Relaxed point defects in Cu2GaAlTe4 (I-4)

Each is one defect in a periodic cell, named by the atoms that it adds and removes. Nearby atoms may have rearranged, and its site needn't be the most stable one. Unless it was free, the lattice is the bulk crystal's, which may come from another functional.

One interstitial H atom (Al6Cu12Ga6HTe24, charge +1), loosely relaxed in HSE06:
49
Lattice="3.0042 -9.0127 -5.9765 3.0042 9.0127 -5.9765 9.0127 -3.0042 5.9765" pbc="T T T"
Cu 6.026 -3.017 -8.965
Al 9.103 -0.086 -8.89
Cu 5.959 3.064 -8.91
Te 4.501 -4.46 -7.484
Te 7.521 -1.57 -7.464
Te 4.515 1.514 -7.471
Ga 6.114 -5.943 -6.081
Cu 3.02 -2.99 -5.982
Cu 9.033 -3.02 -5.965
Ga 6.039 -0.006 -5.97
Ga 12.018 -0.01 -5.965
Cu 3.022 2.995 -5.981
Ga 5.971 6.011 -5.951
Te 4.583 -7.59 -4.556
Te 7.571 -4.511 -4.462
Te 13.555 -4.534 -4.464
Te 4.48 -1.501 -4.484
Te 10.482 -1.509 -4.472
Te 7.577 1.495 -4.481
Te 4.47 4.481 -4.469
H 4.508 -6.29 -3.338
Cu 9.047 -6.019 -2.991
Al 6.034 -2.979 -3.005
Al 12.022 -3.012 -3.001
Cu 3.019 0.003 -3.001
Cu 9.03 -0.002 -2.984
Al 6.051 3.005 -3.001
Al 12.017 3.018 -2.97
Te 10.507 -10.529 -1.526
Te 7.533 -7.46 -1.492
Te 4.535 -4.512 -1.48
Te 10.53 -4.545 -1.509
Te 7.527 -1.463 -1.498
Te 1.513 -1.426 -1.478
Te 4.55 1.443 -1.531
Te 10.543 1.45 -1.504
Te 7.527 4.543 -1.496
Cu 6.02 -6.011 0.005
Ga 9.029 -3.011 -0.009
Cu 6.031 -0.005 0
Ga 9.028 2.984 -0.019
Cu 11.913 5.971 -0.043
Te 10.553 -7.48 1.484
Te 7.489 -4.512 1.493
Te 4.575 -1.521 1.481
Te 10.571 -1.509 1.485
Te 7.489 1.496 1.491
Cu 6.023 -3.023 2.985
Al 9.035 -0.006 2.96

One interstitial H atom (Al6Cu12Ga6HTe24, charge -1), relaxed in HSE06:
49
Lattice="3.0042 -9.0127 -5.9765 3.0042 9.0127 -5.9765 9.0127 -3.0042 5.9765" pbc="T T T"
Cu 6.084 -2.94 -8.916
Te 4.59 1.51 -7.518
Te 4.529 -4.379 -7.445
Te 7.626 -1.539 -7.444
Ga 6.007 -5.98 -6.005
Cu 9.162 -3.085 -6.033
Ga 6.077 -0.008 -5.987
Cu 3.095 2.935 -6.027
Ga 5.975 6.002 -5.964
Cu 8.996 3.026 -5.949
Te 4.481 -7.509 -4.517
Te 13.639 -4.454 -4.469
Te 7.526 -4.427 -4.522
Te 4.465 -1.452 -4.488
Te 10.542 -1.506 -4.528
Te 7.547 1.525 -4.454
Te 4.461 4.484 -4.463
Al 6.032 -8.99 -3.01
Cu 3.034 -5.982 -3.032
Al 5.985 -2.972 -3.009
Al 12.051 -3 -3.015
Cu 2.971 0.02 -2.997
Cu 9.046 -0.023 -3.044
Cu 8.878 -5.912 -2.947
Al 6.094 3.108 -2.932
Cu 9.044 6.056 -2.894
Te 10.67 -10.38 -1.676
Te 10.595 1.387 -1.555
Te 4.482 1.524 -1.572
Te 7.486 -7.465 -1.465
Te 4.505 -4.523 -1.507
Te 10.516 -4.528 -1.538
Te 1.491 -1.46 -1.508
Te 7.506 -1.443 -1.53
Te 7.71 4.416 -1.414
Ga 9.103 -9.046 -0.096
Cu 5.896 -0.03 -0.085
Cu 12.005 -5.963 0.012
Ga 9.005 -3.003 -0.032
Ga 9.294 2.594 0.393
Te 10.569 -1.515 1.425
Te 10.553 -7.49 1.474
Te 7.459 -4.47 1.501
Te 4.541 -1.526 1.5
Te 7.169 1.542 1.478
H 10.116 1.468 1.533
Al 9.199 0.378 2.622
Al 9.006 -5.997 2.961
Cu 8.97 -2.92 5.88

One interstitial H atom (Al6Cu12Ga6HTe24, charge -3), relaxed in HSE06:
49
Lattice="3.0042 -9.0127 -5.9765 3.0042 9.0127 -5.9765 9.0127 -3.0042 5.9765" pbc="T T T"
Cu 5.964 -0.001 -11.808
Cu 5.912 -3.087 -8.958
Te 7.659 -1.675 -7.683
Te 4.353 1.794 -7.746
Te 4.325 -4.59 -7.61
Ga 5.784 -0.132 -6.148
Ga 5.92 -5.92 -6.039
Cu 3.089 3.084 -5.997
Cu 8.917 -2.995 -5.927
Ga 11.988 0.01 -5.926
Cu 9.058 2.94 -5.876
Te 4.535 -7.515 -4.455
Te 10.361 -1.466 -4.517
Te 4.512 4.534 -4.477
Te 7.492 -4.518 -4.442
Te 13.47 -4.473 -4.383
Te 7.512 1.507 -4.446
Te 4.296 -1.753 -4.259
Cu 3.066 -5.894 -3.097
Al 6.095 -9.084 -3.022
Al 11.888 -2.909 -2.96
Cu 9.021 0.077 -2.978
Al 6.066 3.023 -3.01
Cu 9.063 -5.921 -2.905
Al 5.951 -3.066 -2.9
Al 12.063 2.982 -2.945
Cu 8.959 6.005 -2.91
Cu 3.051 -0.091 -2.819
Te 7.531 -7.477 -1.508
Te 7.502 -1.42 -1.543
Te 4.492 1.563 -1.509
Te 10.479 -10.589 -1.402
Te 4.539 -4.639 -1.391
Te 10.396 -4.338 -1.398
Te 1.443 -1.465 -1.376
Te 10.529 1.489 -1.447
Te 7.425 4.596 -1.437
Cu 11.993 -5.95 -0.18
Cu 6.048 0.131 -0.096
Ga 3.068 -2.988 0.032
Ga 9.002 3.072 -0.027
Ga 8.813 -2.625 0.386
Te 10.561 -7.413 1.406
Te 4.686 -1.448 1.42
Te 10.865 -1.52 1.529
H 7.934 -1.434 1.548
Te 7.457 1.584 1.49
Te 7.471 -4.53 1.613
Al 8.795 -0.375 2.627

One interstitial H atom (Al6Cu12Ga6HTe24, charge -2, atomic moments summing to 0.6 μB), relaxed in HSE06:
49
Lattice="3.0042 -9.0127 -5.9765 3.0042 9.0127 -5.9765 9.0127 -3.0042 5.9765" pbc="T T T"
Cu 6.093 -2.92 -8.913
Te 4.567 -4.401 -7.462
Te 4.589 1.542 -7.487
Te 7.636 -1.54 -7.423
Ga 6.023 -5.967 -5.981
Cu 9.164 -3.079 -6.017
Cu 3.038 -2.951 -6.019
Ga 6.08 0.004 -5.993
Cu 3.065 2.94 -6.012
Ga 5.956 5.999 -5.954
Cu 8.976 3.036 -5.907
Te 4.508 -7.513 -4.501
Te 7.551 -4.426 -4.496
Te 13.687 -4.402 -4.455
Te 4.472 -1.451 -4.491
Te 10.57 -1.521 -4.532
Te 4.422 4.487 -4.474
Te 7.534 1.519 -4.426
Cu 9.071 -0.038 -3.056
Al 6.052 -8.997 -2.992
Cu 3.049 -5.988 -3.024
Al 5.992 -2.968 -3.009
Al 12.11 -2.989 -3.024
Cu 2.953 0.01 -3.012
Cu 8.851 -5.921 -2.889
Al 6.057 3.122 -2.944
Te 10.68 -10.378 -1.676
Te 10.539 -4.519 -1.56
Te 10.652 1.368 -1.618
Te 4.457 1.526 -1.586
Te 4.511 -4.517 -1.495
Te 1.486 -1.472 -1.518
Te 7.521 -1.446 -1.532
Te 7.657 4.448 -1.459
Te 7.46 -7.466 -1.408
Ga 9.123 -9.046 -0.087
Cu 5.872 -0.048 -0.127
Ga 9.018 -3.024 -0.035
Ga 9.197 2.615 0.357
Te 10.625 -7.485 1.428
Te 10.552 -1.526 1.426
Te 7.48 -4.478 1.515
Te 4.537 -1.53 1.489
Te 7.041 1.467 1.545
H 10.045 1.462 1.547
Al 9.167 0.405 2.592
Al 9.044 -6.05 2.932
Cu 6.045 -2.946 3.084
Cu 8.994 -2.896 5.874
